Relaxed surfaces of Ca3Mg4Si4 (Immm)

Miller indices refer to the conventional cell with roughly a = 15.0 Å, b = 7.4 Å, c = 4.4 Å. A slab's termination, or an adsorbate's site, needn't be the most stable one. Unless it was free, the lattice is the bulk crystal's, which may come from another functional.

A (100) slab (3 Ca, 4 Mg and 4 Si atoms), relaxed in RPBE with the first 3 atoms held:
11
Lattice="4.5381 0 0 0 7.3484 0 0 0 21.6822" pbc="T T F"
Mg 2.269 2.188 9.871
Mg 2.269 5.16 9.871
Ca 0 0 10.717
Mg 0 1.551 7.672
Mg 0 5.797 7.672
Si 2.269 0 8.093
Si 0 3.674 9.268
Ca 0 3.674 12.335
Si 2.269 1.292 12.53
Si 2.269 6.056 12.53
Ca 0 0 14.006

A (100) slab with H added as an adsorbate (6 Ca, 1 H, 8 Mg and 8 Si atoms), relaxed in RPBE with the first 14 atoms held:
23
Lattice="4.5381 7.3484 0 -4.5381 7.3484 0 0 0 21.6822" pbc="T T F"
Mg 0 1.551 6.422
Mg 0 5.797 6.422
Mg 0 8.899 6.422
Mg 0 13.146 6.422
Si -2.269 7.348 6.843
Si 2.269 7.348 6.843
Si 0 3.674 8.018
Si 0 11.023 8.018
Mg -2.269 5.16 8.621
Mg 2.269 5.16 8.621
Mg -2.269 9.536 8.621
Mg 2.269 9.536 8.621
Ca 0 0 9.467
Ca 0 7.348 9.467
Ca 0 3.674 11.099
Si 2.269 6.079 11.147
Si 2.269 8.617 11.147
Ca 0 11.022 11.099
Si -2.269 6.109 11.382
Si -2.269 8.588 11.382
Ca 0.377 7.348 13.051
Ca 4.159 7.348 13.052
H 2.267 7.348 14.369

A (100) slab with H added as an adsorbate (6 Ca, 1 H, 8 Mg and 8 Si atoms), relaxed in RPBE with the first 8 atoms held:
23
Lattice="4.5381 7.3484 0 -4.5381 7.3484 0 0 0 21.6822" pbc="T T F"
Ca 0 0 6.427
Ca 0 7.348 6.427
Si -2.269 6.056 7.902
Si 2.269 6.056 7.902
Si -2.269 8.641 7.902
Si 2.269 8.641 7.902
Ca 0 3.674 8.097
Ca 0 11.023 8.097
Ca 0 7.348 9.711
Ca 0 0 9.836
Mg -2.236 5.137 10.61
Mg 2.236 5.137 10.61
Mg -2.236 9.56 10.61
Mg 2.236 9.56 10.61
Si 0 3.558 11.246
Si 0 11.138 11.246
Si -2.181 7.348 12.159
Si 2.181 7.348 12.159
Mg 0 5.809 12.729
Mg 0 8.888 12.729
Mg 0 1.396 13.006
Mg 0 13.301 13.006
H 0 0 14.372

A (100) slab (6 Ca, 8 Mg and 8 Si atoms), relaxed in RPBE with the first 14 atoms held:
22
Lattice="4.5381 7.3484 0 -4.5381 7.3484 0 0 0 21.6822" pbc="T T F"
Mg 0 1.551 6.422
Mg 0 5.797 6.422
Mg 0 8.899 6.422
Mg 0 13.146 6.422
Si -2.269 7.348 6.843
Si 2.269 7.348 6.843
Si 0 3.674 8.018
Si 0 11.023 8.018
Mg -2.269 5.16 8.621
Mg 2.269 5.16 8.621
Mg -2.269 9.536 8.621
Mg 2.269 9.536 8.621
Ca 0 0 9.467
Ca 0 7.348 9.467
Ca 0 3.674 11.088
Ca 0 11.023 11.088
Si -2.269 6.059 11.284
Si 2.269 6.059 11.279
Si -2.269 8.638 11.284
Si 2.269 8.638 11.279
Ca 0.003 7.348 12.765
Ca 4.535 7.348 12.765
